Relaxed structures from a DFT study of N2 adsorbed on Ru(0001) precovered with 1.9 (EtCp) per nm²

They can include metastable forms and reference structures, such as a clean host or a free molecule. Learned potentials proposed many of the starting structures, and made any amorphous part.

A slab (C21H27N2Ru100), relaxed in rev-vdW-DF2 with the first 50 atoms held:
150
Lattice="13.5531 0 0 -6.7765 11.7373 0 0 0 25" pbc="T T F"
Ru 0 1.565 6
Ru 2.711 1.565 6
Ru 5.421 1.565 6
Ru 8.132 1.565 6
Ru 10.842 1.565 6
Ru -1.355 3.912 6
Ru 1.355 3.912 6
Ru 4.066 3.912 6
Ru 6.777 3.912 6
Ru 9.487 3.912 6
Ru -2.711 6.26 6
Ru 0 6.26 6
Ru 2.711 6.26 6
Ru 5.421 6.26 6
Ru 8.132 6.26 6
Ru -4.066 8.607 6
Ru -1.355 8.607 6
Ru 1.355 8.607 6
Ru 4.066 8.607 6
Ru 6.776 8.607 6
Ru -5.421 10.955 6
Ru -2.711 10.955 6
Ru 0 10.955 6
Ru 2.711 10.955 6
Ru 5.421 10.955 6
Ru 1.355 0.782 8.138
Ru 4.066 0.782 8.138
Ru 6.777 0.782 8.138
Ru 9.487 0.782 8.138
Ru 12.198 0.782 8.138
Ru 0 3.13 8.138
Ru 2.711 3.13 8.138
Ru 5.421 3.13 8.138
Ru 8.132 3.13 8.138
Ru 10.843 3.13 8.138
Ru -1.355 5.477 8.138
Ru 1.355 5.477 8.138
Ru 4.066 5.477 8.138
Ru 6.777 5.477 8.138
Ru 9.487 5.477 8.138
Ru -2.711 7.825 8.138
Ru 0 7.825 8.138
Ru 2.711 7.825 8.138
Ru 5.421 7.825 8.138
Ru 8.132 7.825 8.138
Ru -4.066 10.172 8.138
Ru -1.355 10.172 8.138
Ru 1.355 10.172 8.138
Ru 4.066 10.172 8.138
Ru 6.777 10.172 8.138
Ru -1.362 8.613 10.242
Ru 5.429 10.942 10.237
Ru 0 1.564 10.267
Ru 2.712 1.559 10.262
Ru 5.414 1.568 10.272
Ru 8.127 1.563 10.263
Ru 10.844 1.562 10.265
Ru -1.357 3.909 10.286
Ru 1.351 3.901 10.279
Ru 4.058 3.912 10.258
Ru 6.774 3.919 10.276
Ru 9.492 3.906 10.278
Ru -2.71 6.266 10.266
Ru -0.009 6.261 10.278
Ru 2.717 6.26 10.283
Ru 5.427 6.255 10.267
Ru 8.127 6.262 10.277
Ru -4.064 8.599 10.28
Ru 1.356 8.608 10.284
Ru 4.065 8.605 10.277
Ru 6.781 8.606 10.273
Ru -5.425 10.954 10.281
Ru -2.711 10.953 10.279
Ru 0 10.959 10.28
Ru 2.716 10.959 10.272
Ru 4.053 0.733 12.329
Ru 1.359 0.769 12.327
Ru 6.763 0.762 12.318
Ru 0.006 3.109 12.318
Ru 5.436 3.109 12.349
Ru 8.142 3.14 12.316
Ru 10.825 3.129 12.322
Ru 1.34 5.474 12.314
Ru 6.835 5.476 12.337
Ru 9.464 5.451 12.324
Ru 2.698 7.817 12.317
Ru 8.126 7.824 12.323
Ru -4.086 10.188 12.333
Ru -1.347 10.208 12.334
Ru 1.338 10.177 12.323
Ru 6.822 10.162 12.322
Ru 9.46 0.805 12.438
Ru 12.209 0.78 12.381
Ru 2.695 3.117 12.426
Ru -1.357 5.445 12.445
Ru 4.042 5.459 12.373
Ru -2.723 7.822 12.388
Ru 0.001 7.83 12.369
Ru 4.044 10.18 12.362
Ru 5.437 7.821 12.454
C 5.128 4.556 14.418
N 5.457 7.824 14.384
C -1.374 8.203 14.435
C 5.052 11.148 14.431
C 9.556 -0.001 14.517
C 11.78 0.869 14.507
C 10.333 1.211 14.495
C 3.777 2.65 14.489
C 5.183 3.096 14.477
C 2.907 3.795 14.535
C 3.753 5.011 14.494
C -2.12 5.985 14.508
C -0.68 5.958 14.516
C -2.588 7.396 14.521
C -0.19 7.353 14.474
C 3.709 10.589 14.472
H 5.979 5.172 14.732
H -4.059 9.839 14.749
H 5.929 10.577 14.749
H 1.066 0.801 14.755
H -1.346 9.25 14.753
H 3.492 1.661 14.858
H 9.974 2.152 14.919
H -0.674 2.675 14.918
H -2.734 5.189 14.937
H 8.853 7.36 14.945
H 6.283 1.316 14.96
H 7.235 2.808 15.021
H 1.928 3.779 15.017
H -0.102 5.151 14.97
H 3.474 5.927 15.017
H 0.713 7.664 15.005
H 3.496 9.656 14.996
H 1.784 11.666 14.959
C 6.247 2.379 15.277
C -0.833 1.681 15.387
C -3.774 7.768 15.399
N 5.46 7.833 15.515
C 0.512 1.033 15.69
C -3.953 9.254 15.686
H 0.397 0.088 16.242
H -3.101 9.672 16.244
H 1.143 1.703 16.293
H 12.198 1.881 16.345
H -4.865 9.423 16.278
H -3.654 7.234 16.363
C 6.009 2.468 16.791
H 5.046 2.011 17.067
H 5.992 3.516 17.125
H 6.803 1.945 17.344

A slab (C21H27N2Ru100), relaxed in rev-vdW-DF2 with the first 50 atoms held:
150
Lattice="13.5531 0 0 -6.7765 11.7373 0 0 0 25" pbc="T T F"
Ru 0 1.565 6
Ru 2.711 1.565 6
Ru 5.421 1.565 6
Ru 8.132 1.565 6
Ru 10.842 1.565 6
Ru -1.355 3.912 6
Ru 1.355 3.912 6
Ru 4.066 3.912 6
Ru 6.777 3.912 6
Ru 9.487 3.912 6
Ru -2.711 6.26 6
Ru 0 6.26 6
Ru 2.711 6.26 6
Ru 5.421 6.26 6
Ru 8.132 6.26 6
Ru -4.066 8.607 6
Ru -1.355 8.607 6
Ru 1.355 8.607 6
Ru 4.066 8.607 6
Ru 6.776 8.607 6
Ru -5.421 10.955 6
Ru -2.711 10.955 6
Ru 0 10.955 6
Ru 2.711 10.955 6
Ru 5.421 10.955 6
Ru 1.355 0.782 8.138
Ru 4.066 0.782 8.138
Ru 6.777 0.782 8.138
Ru 9.487 0.782 8.138
Ru 12.198 0.782 8.138
Ru 0 3.13 8.138
Ru 2.711 3.13 8.138
Ru 5.421 3.13 8.138
Ru 8.132 3.13 8.138
Ru 10.843 3.13 8.138
Ru -1.355 5.477 8.138
Ru 1.355 5.477 8.138
Ru 4.066 5.477 8.138
Ru 6.777 5.477 8.138
Ru 9.487 5.477 8.138
Ru -2.711 7.825 8.138
Ru 0 7.825 8.138
Ru 2.711 7.825 8.138
Ru 5.421 7.825 8.138
Ru 8.132 7.825 8.138
Ru -4.066 10.172 8.138
Ru -1.355 10.172 8.138
Ru 1.355 10.172 8.138
Ru 4.066 10.172 8.138
Ru 6.777 10.172 8.138
Ru 5.428 10.945 10.239
Ru -0.004 1.567 10.277
Ru 2.708 1.569 10.267
Ru 5.417 1.559 10.255
Ru 8.133 1.564 10.281
Ru 10.848 1.567 10.274
Ru -1.354 3.922 10.28
Ru 1.342 3.915 10.285
Ru 4.053 3.918 10.269
Ru 6.773 3.913 10.272
Ru 9.491 3.917 10.283
Ru -2.705 6.259 10.263
Ru -0.006 6.256 10.271
Ru 2.713 6.267 10.283
Ru 5.417 6.254 10.26
Ru 8.117 6.27 10.258
Ru -4.072 8.605 10.277
Ru -1.357 8.601 10.284
Ru 1.358 8.608 10.292
Ru 4.065 8.605 10.274
Ru 6.772 8.61 10.282
Ru -5.422 10.957 10.271
Ru -2.713 10.96 10.262
Ru 0 10.963 10.279
Ru 2.709 10.959 10.262
Ru 1.358 0.771 12.324
Ru 0.027 3.13 12.329
Ru 8.134 3.148 12.309
Ru 10.839 3.12 12.318
Ru 2.663 3.154 12.337
Ru 5.41 3.155 12.343
Ru 1.376 5.468 12.341
Ru 4.039 5.484 12.321
Ru 6.768 5.463 12.313
Ru 0.046 7.841 12.333
Ru 2.685 7.809 12.33
Ru 8.113 7.846 12.329
Ru -4.088 10.19 12.322
Ru -1.34 10.155 12.317
Ru 1.33 10.164 12.324
Ru 6.831 10.167 12.329
Ru 4.053 0.756 12.377
Ru 6.749 0.795 12.416
Ru 9.491 0.796 12.43
Ru 12.22 0.78 12.371
Ru 9.471 5.466 12.372
Ru -2.701 7.84 12.351
Ru 4.043 10.177 12.351
Ru -1.356 5.476 12.468
Ru 5.427 7.793 12.47
C 4.268 2.172 14.421
C -3.88 6.815 14.412
N 5.465 7.768 14.403
C 5.13 11.16 14.432
C 9.635 0.001 14.506
C 5.995 0.584 14.537
C 4.526 0.748 14.502
C 11.856 0.878 14.507
C 10.408 1.218 14.489
C 6.588 1.895 14.489
C 5.523 2.92 14.474
C 9.91 5.389 14.495
C -2.604 7.518 14.475
C 3.791 10.596 14.469
C -2.177 5.208 14.589
C -1.547 6.494 14.617
H 3.314 2.623 14.723
H 1.028 5.206 14.732
H 8.728 7.284 14.712
H 6.013 10.588 14.737
H 1.133 0.716 14.765
H -0.507 2.654 14.826
H 0.272 7.649 14.79
H 7.587 2.117 14.873
H 10.048 2.155 14.925
H 6.533 4.766 14.932
H 3.848 0.058 15.008
H -1.733 4.322 15.041
H 9.21 4.711 14.99
H 4.772 4.848 15.027
H -2.516 8.481 14.988
H 3.576 9.66 14.989
H -0.309 11.451 14.993
H 1.872 11.66 14.965
C -0.73 1.698 15.348
C 5.637 4.202 15.268
C -0.273 6.852 15.346
N 5.497 7.77 15.532
C 0.59 1.017 15.687
C 0.682 5.71 15.658
H 1.246 1.702 16.245
H 1.574 6.081 16.183
H 0.444 0.11 16.293
H 12.31 1.975 16.291
H 0.204 4.941 16.286
H -0.583 7.336 16.294
C 5.707 3.964 16.783
H 4.809 3.434 17.138
H 6.584 3.355 17.051
H 5.776 4.92 17.322

A slab (C21H27N2Ru100), relaxed in rev-vdW-DF2 with the first 50 atoms held:
150
Lattice="13.5531 0 0 -6.7765 11.7373 0 0 0 25" pbc="T T F"
Ru 0 1.565 6
Ru 2.711 1.565 6
Ru 5.421 1.565 6
Ru 8.132 1.565 6
Ru 10.842 1.565 6
Ru -1.355 3.912 6
Ru 1.355 3.912 6
Ru 4.066 3.912 6
Ru 6.777 3.912 6
Ru 9.487 3.912 6
Ru -2.711 6.26 6
Ru 0 6.26 6
Ru 2.711 6.26 6
Ru 5.421 6.26 6
Ru 8.132 6.26 6
Ru -4.066 8.607 6
Ru -1.355 8.607 6
Ru 1.355 8.607 6
Ru 4.066 8.607 6
Ru 6.776 8.607 6
Ru -5.421 10.955 6
Ru -2.711 10.955 6
Ru 0 10.955 6
Ru 2.711 10.955 6
Ru 5.421 10.955 6
Ru 1.355 0.782 8.138
Ru 4.066 0.782 8.138
Ru 6.777 0.782 8.138
Ru 9.487 0.782 8.138
Ru 12.198 0.782 8.138
Ru 0 3.13 8.138
Ru 2.711 3.13 8.138
Ru 5.421 3.13 8.138
Ru 8.132 3.13 8.138
Ru 10.843 3.13 8.138
Ru -1.355 5.477 8.138
Ru 1.355 5.477 8.138
Ru 4.066 5.477 8.138
Ru 6.777 5.477 8.138
Ru 9.487 5.477 8.138
Ru -2.711 7.825 8.138
Ru 0 7.825 8.138
Ru 2.711 7.825 8.138
Ru 5.421 7.825 8.138
Ru 8.132 7.825 8.138
Ru -4.066 10.172 8.138
Ru -1.355 10.172 8.138
Ru 1.355 10.172 8.138
Ru 4.066 10.172 8.138
Ru 6.777 10.172 8.138
Ru -0.007 1.571 10.258
Ru 2.703 1.559 10.285
Ru 5.423 1.561 10.282
Ru 8.133 1.551 10.26
Ru 10.835 1.558 10.28
Ru -1.361 3.912 10.27
Ru 1.359 3.913 10.269
Ru 4.065 3.905 10.272
Ru 6.78 3.915 10.265
Ru 9.49 3.917 10.256
Ru -2.72 6.255 10.281
Ru 0.001 6.269 10.287
Ru 2.717 6.262 10.259
Ru 5.417 6.251 10.289
Ru 8.13 6.258 10.281
Ru -4.066 8.596 10.253
Ru -1.357 8.61 10.277
Ru 1.351 8.61 10.27
Ru 4.052 8.607 10.264
Ru 6.785 8.607 10.283
Ru -2.717 10.948 10.281
Ru -5.415 10.96 10.256
Ru -0.005 10.956 10.277
Ru 2.711 10.951 10.283
Ru 5.424 10.956 10.281
Ru 4.104 0.804 12.324
Ru 6.734 0.779 12.323
Ru 9.519 0.755 12.335
Ru 12.188 0.798 12.329
Ru 0.002 3.129 12.317
Ru 2.731 3.101 12.329
Ru 5.42 3.112 12.323
Ru -1.354 5.494 12.315
Ru 6.766 5.508 12.328
Ru -2.683 7.825 12.329
Ru -0.06 7.838 12.338
Ru 5.447 7.816 12.316
Ru 8.144 7.799 12.333
Ru -1.363 10.161 12.331
Ru 4.068 10.188 12.324
Ru 6.764 10.163 12.338
Ru 1.359 0.798 12.412
Ru 8.109 3.112 12.354
Ru 10.864 3.137 12.374
Ru 1.342 5.459 12.351
Ru 4.076 5.466 12.427
Ru 9.488 5.479 12.438
Ru 2.742 7.816 12.373
Ru -4.051 10.167 12.403
Ru 1.346 10.204 12.472
C 9.482 2.623 14.417
C 1.639 6.885 14.423
N 1.377 10.227 14.411
C 1.782 0.308 14.527
C 8.221 3.356 14.487
C 10.605 3.539 14.497
C 8.602 4.784 14.51
C 3.01 4.995 14.494
C 1.6 5.428 14.482
C 3.868 6.151 14.541
C 3.009 7.356 14.494
C -5.226 9.704 14.455
C 6.968 10.267 14.47
C -4.251 10.765 14.522
C -6.4 11.725 14.463
C 10.033 4.902 14.551
H 9.553 1.57 14.723
H 0.782 7.497 14.732
H 13.142 0.665 14.81
H 8.531 8.683 14.794
H 0.479 3.645 14.916
H 3.311 4.011 14.865
H 7.924 5.552 14.893
H 2.169 1.203 15.018
H 11.528 3.275 15.017
H 6.129 3.362 14.98
H -0.442 5.153 15.042
H -2.997 5.745 15.005
H 4.851 6.146 15.014
H 3.276 8.276 15.017
H 5.784 8.556 14.975
H 4.897 10.09 14.998
H -3.275 10.651 14.997
H 6.891 1.773 15.058
C 7.055 2.84 15.298
C 0.539 4.697 15.271
C 5.863 9.62 15.273
N 1.419 10.239 15.539
C 7.264 3.012 16.809
C 0.791 4.727 16.785
C 6.082 9.721 16.789
H 1.746 4.242 17.037
H 8.16 2.469 17.145
H 7.392 4.072 17.076
H 7.021 9.23 17.086
H 6.136 10.773 17.11
H 0.831 5.763 17.154
H -0.01 4.202 17.327
H 5.257 9.242 17.338
H 6.402 2.622 17.37

A slab (C21H27N2Ru100), relaxed in rev-vdW-DF2 with the first 50 atoms held:
150
Lattice="13.5531 0 0 -6.7765 11.7373 0 0 0 25" pbc="T T F"
Ru 0 1.565 6
Ru 2.711 1.565 6
Ru 5.421 1.565 6
Ru 8.132 1.565 6
Ru 10.842 1.565 6
Ru -1.355 3.912 6
Ru 1.355 3.912 6
Ru 4.066 3.912 6
Ru 6.777 3.912 6
Ru 9.487 3.912 6
Ru -2.711 6.26 6
Ru 0 6.26 6
Ru 2.711 6.26 6
Ru 5.421 6.26 6
Ru 8.132 6.26 6
Ru -4.066 8.607 6
Ru -1.355 8.607 6
Ru 1.355 8.607 6
Ru 4.066 8.607 6
Ru 6.776 8.607 6
Ru -5.421 10.955 6
Ru -2.711 10.955 6
Ru 0 10.955 6
Ru 2.711 10.955 6
Ru 5.421 10.955 6
Ru 1.355 0.782 8.138
Ru 4.066 0.782 8.138
Ru 6.777 0.782 8.138
Ru 9.487 0.782 8.138
Ru 12.198 0.782 8.138
Ru 0 3.13 8.138
Ru 2.711 3.13 8.138
Ru 5.421 3.13 8.138
Ru 8.132 3.13 8.138
Ru 10.843 3.13 8.138
Ru -1.355 5.477 8.138
Ru 1.355 5.477 8.138
Ru 4.066 5.477 8.138
Ru 6.777 5.477 8.138
Ru 9.487 5.477 8.138
Ru -2.711 7.825 8.138
Ru 0 7.825 8.138
Ru 2.711 7.825 8.138
Ru 5.421 7.825 8.138
Ru 8.132 7.825 8.138
Ru -4.066 10.172 8.138
Ru -1.355 10.172 8.138
Ru 1.355 10.172 8.138
Ru 4.066 10.172 8.138
Ru 6.777 10.172 8.138
Ru -2.702 10.954 10.244
Ru 0 1.571 10.288
Ru 2.713 1.564 10.259
Ru 5.418 1.566 10.28
Ru 8.132 1.567 10.274
Ru 10.833 1.568 10.279
Ru -1.355 3.926 10.281
Ru 1.348 3.91 10.269
Ru 4.056 3.915 10.28
Ru 6.782 3.924 10.278
Ru 9.483 3.908 10.254
Ru -2.709 6.252 10.263
Ru -0.004 6.252 10.27
Ru 2.718 6.265 10.278
Ru 5.42 6.252 10.27
Ru 8.115 6.266 10.258
Ru -4.067 8.602 10.281
Ru -1.354 8.604 10.268
Ru 1.364 8.598 10.288
Ru 4.06 8.595 10.268
Ru 6.772 8.611 10.279
Ru 5.415 10.948 10.274
Ru -5.423 10.96 10.281
Ru 0.005 10.957 10.275
Ru 2.712 10.96 10.263
Ru 6.769 0.811 12.318
Ru 12.203 0.813 12.31
Ru -0.007 3.136 12.328
Ru 5.439 3.141 12.335
Ru 8.116 3.141 12.322
Ru 10.833 3.117 12.31
Ru 2.689 3.16 12.324
Ru 6.76 5.437 12.325
Ru 1.385 5.456 12.333
Ru 4.053 5.461 12.329
Ru -2.705 7.817 12.338
Ru 0.019 7.819 12.331
Ru 2.698 7.773 12.334
Ru 8.109 7.808 12.308
Ru -1.351 10.175 12.321
Ru 6.777 10.176 12.318
Ru 1.327 0.791 12.438
Ru 4.074 0.788 12.361
Ru -1.357 5.463 12.426
Ru 9.468 5.466 12.414
Ru -4.075 10.161 12.377
Ru 1.334 10.183 12.357
Ru 4.069 10.194 12.361
Ru 9.484 0.792 12.461
Ru 5.441 7.792 12.473
H 0.227 7.803 14.427
N 5.481 7.774 14.408
C 2.704 9.736 14.421
C -3.183 10.937 14.379
C 3.66 0.673 14.481
C 2.244 1.113 14.499
C 10.084 5.145 14.529
C 9.62 6.505 14.461
C -2.765 7.405 14.452
C -4.56 10.486 14.472
C 1.493 10.538 14.484
C 3.864 10.609 14.482
C -5.403 11.703 14.518
C 8.704 0.209 14.555
C 10.139 0.264 14.584
H 5.289 3.133 14.61
C -1.99 5.18 14.576
C -1.571 6.549 14.568
H 2.739 8.681 14.717
H -2.336 10.334 14.73
H 1.015 5.383 14.815
H 8.641 6.819 14.834
H 11.947 1.388 14.932
H 1.951 2.082 14.91
H 8.071 0.998 14.968
H 9.503 4.336 14.973
H -1.399 4.371 15.007
H -2.8 8.336 15.027
H -4.854 9.561 14.974
H 0.588 10.19 14.987
H 4.776 10.304 15
H -6.392 11.709 14.981
C -0.293 7.099 15.146
H 10.459 2.297 15.18
H 5.633 0.768 15.308
C 10.92 1.309 15.343
C 4.648 1.235 15.492
C 4.799 2.747 15.533
N 5.513 7.788 15.537
H 3.834 3.269 15.623
C 0.718 6.071 15.632
H 1.632 6.559 15.999
H -0.573 7.777 15.978
H 5.438 3.06 16.374
H 0.299 5.461 16.447
H 4.323 0.886 16.495
C 10.986 0.999 16.846
H 11.47 0.029 17.033
H 9.976 0.959 17.28
H 11.558 1.773 17.378
